Relaxed structures: Ba2AlTaO6

In Ba2AlTaO6, every Al atom was replaced by Ti, Fe, Ga or Bi. Each began in the structure of Ba2AlTaO6, and the atoms and the lattice relaxed within its symmetry.

Ba2AlTaO6 (Fm-3m), relaxed in B1WC (VASP):
{"group": "Fm-3m", "cell": {"a": 7.908}, "sites": [["Al", "4a", 0, 0, 0], ["Ba", "8c", 0.25, 0.25, 0.25], ["O", "24e", 0, 0, 0.2475], ["Ta", "4b", 0, 0, 0.5]]}

Ba2GaTaO6 (Fm-3m), relaxed in r2SCAN+rVV10 (our DFT code):
{"group": "Fm-3m", "cell": {"a": 8.037}, "sites": [["Ba", "8c", 0.25, 0.25, 0.25], ["Ga", "4a", 0, 0, 0], ["O", "24e", 0, 0, 0.2516], ["Ta", "4b", 0, 0, 0.5]]}

Ba2GaTaO6 (Fm-3m), relaxed in B1WC (VASP):
{"group": "Fm-3m", "cell": {"a": 7.999}, "sites": [["Ba", "8c", 0.25, 0.25, 0.25], ["Ga", "4a", 0, 0, 0], ["O", "24e", 0, 0, 0.2515], ["Ta", "4b", 0, 0, 0.5]]}

Ba2BiTaO6 (Fm-3m), unstable to distortion according to a learned potential, relaxed in r2SCAN (our DFT code):
{"group": "Fm-3m", "cell": {"a": 8.605}, "sites": [["Ba", "8c", 0.25, 0.25, 0.25], ["Bi", "4a", 0, 0, 0], ["O", "24e", 0, 0, 0.2692], ["Ta", "4b", 0, 0, 0.5]]}

Ba2BiTaO6 (Fm-3m), unstable to distortion according to a learned potential, relaxed in r2SCAN+rVV10 (our DFT code):
{"group": "Fm-3m", "cell": {"a": 8.577}, "sites": [["Ba", "8c", 0.25, 0.25, 0.25], ["Bi", "4a", 0, 0, 0], ["O", "24e", 0, 0, 0.2689], ["Ta", "4b", 0, 0, 0.5]]}

Ba2FeTaO6 (Fm-3m), held on the lattice of Ba2AlTaO6, spin-polarized, relaxed in r2SCAN (our DFT code):
{"group": "Fm-3m", "cell": {"a": 7.974}, "sites": [["Ba", "8c", 0.25, 0.25, 0.25], ["Fe", "4a", 0, 0, 0], ["O", "24e", 0, 0, 0.2523], ["Ta", "4b", 0, 0, 0.5]]}

Ba2FeTaO6 (Fm-3m), held on the lattice of Ba2AlTaO6, spin-polarized, relaxed in PBEsol (our DFT code):
{"group": "Fm-3m", "cell": {"a": 7.938}, "sites": [["Ba", "8c", 0.25, 0.25, 0.25], ["Fe", "4a", 0, 0, 0], ["O", "24e", 0, 0, 0.2516], ["Ta", "4b", 0, 0, 0.5]]}

Ba2FeTaO6 (Fm-3m), held on the lattice of Ba2AlTaO6, spin-polarized, relaxed in r2SCAN+rVV10 (our DFT code):
{"group": "Fm-3m", "cell": {"a": 7.951}, "sites": [["Ba", "8c", 0.25, 0.25, 0.25], ["Fe", "4a", 0, 0, 0], ["O", "24e", 0, 0, 0.252], ["Ta", "4b", 0, 0, 0.5]]}

Ba2FeTaO6 (Fm-3m), held on the lattice of Ba2AlTaO6, spin-polarized, relaxed in HSE06 (our DFT code):
{"group": "Fm-3m", "cell": {"a": 7.956}, "sites": [["Ba", "8c", 0.25, 0.25, 0.25], ["Fe", "4a", 0, 0, 0], ["O", "24e", 0, 0, 0.2524], ["Ta", "4b", 0, 0, 0.5]]}
